Relaxed point defects in Mo2SeTe3 (P-6m2)

Each is one defect in a periodic cell, named by the atoms that it adds and removes. Nearby atoms may have rearranged, and its site needn't be the most stable one. Unless it was free, the lattice is the bulk crystal's, which may come from another functional.

One Mo vacancy (Mo35Se18Te54, net moment 1.5 μB), relaxed in r2SCAN+rVV10:
107
Lattice="-10.4365 0 0 5.2183 -9.0383 0 0 0 27.8432" pbc="T T T"
Mo 5.218 -9.037 0.002
Mo -3.48 -6.026 0.002
Mo 0 -6.028 0.001
Mo 3.48 -6.026 0.002
Mo -8.695 -3.011 0.001
Mo -5.218 -3.012 0.003
Mo -1.742 -3.011 0.001
Mo -6.957 0 0.003
Mo -3.479 0 0.003
Se -5.218 -7.03 1.608
Se -1.742 -7.031 1.606
Se 1.742 -7.031 1.606
Se -6.955 -4.019 1.606
Se -3.481 -4.019 1.606
Se 0 -4.017 1.594
Se -8.698 -1.001 1.606
Se -5.218 -1.004 1.609
Se -1.739 -1.001 1.606
Te 0 -5.969 4.817
Te -1.69 -3.041 4.817
Te 1.69 -3.041 4.817
Te -1.758 -9.027 4.979
Te 1.758 -9.027 4.979
Te -5.218 -3.034 4.979
Te -5.218 -9.001 5.15
Te -6.926 -6.044 5.15
Te -3.511 -6.044 5.15
Mo -1.544 -6.98 6.766
Mo 1.544 -6.98 6.766
Mo 0 -4.017 6.767
Mo -7.099 -3.873 6.766
Mo -3.338 -3.873 6.766
Mo -8.643 -1.199 6.766
Mo -1.794 -1.199 6.766
Mo -5.218 -1.004 6.767
Te -5.218 -9.001 8.382
Te -6.925 -6.044 8.382
Te -3.512 -6.044 8.382
Te -1.759 -9.027 8.555
Te 1.759 -9.027 8.555
Te -5.218 -3.035 8.555
Te 0 -5.97 8.717
Te -1.691 -3.041 8.717
Te 1.691 -3.041 8.717
Te -5.218 -7.03 12.103
Te -1.744 -7.031 12.102
Te 1.744 -7.031 12.102
Te -6.955 -4.02 12.102
Te -3.482 -4.02 12.102
Te 0 -4.017 12.116
Te -8.699 -1 12.102
Te -5.218 -1.004 12.099
Te -1.738 -1 12.102
Mo 5.218 -9.037 13.924
Mo -3.48 -6.026 13.924
Mo 0 -6.031 13.921
Mo 3.48 -6.026 13.924
Mo -8.692 -3.01 13.921
Mo -5.218 -3.013 13.921
Mo -1.744 -3.01 13.921
Mo -6.958 0 13.921
Mo -3.479 0 13.921
Te -5.218 -7.03 15.744
Te -1.739 -7.031 15.741
Te 1.739 -7.031 15.741
Te -6.957 -4.016 15.741
Te -3.48 -4.016 15.741
Te 0 -4.017 15.736
Te -8.696 -1.004 15.741
Te -5.218 -1.004 15.738
Te -1.74 -1.004 15.741
Te -3.479 -6.025 19.262
Te 0 -6.025 19.262
Te 3.479 -6.025 19.262
Te -5.218 -3.013 19.261
Te -1.739 -3.013 19.262
Te 1.739 -3.013 19.262
Te -6.958 0 19.261
Te -3.479 0 19.261
Te 0 0 19.262
Mo -5.218 -7.03 21.08
Mo -1.739 -7.03 21.08
Mo 1.739 -7.03 21.08
Mo -6.958 -4.017 21.08
Mo -3.479 -4.017 21.08
Mo 0 -4.017 21.08
Mo -8.697 -1.004 21.08
Mo -5.218 -1.004 21.08
Mo -1.74 -1.004 21.08
Te -3.479 -6.025 22.898
Te 0 -6.025 22.898
Te 3.479 -6.025 22.898
Te -5.218 -3.013 22.898
Te -1.739 -3.013 22.898
Te 1.739 -3.013 22.898
Te -6.958 0 22.898
Te -3.479 0 22.898
Te 0 0 22.898
Se -5.218 -7.03 26.24
Se -1.74 -7.031 26.242
Se 1.74 -7.031 26.242
Se -6.957 -4.017 26.242
Se -3.48 -4.017 26.242
Se 0 -4.017 26.241
Se -8.697 -1.003 26.242
Se -5.218 -1.004 26.243
Se -1.74 -1.003 26.242
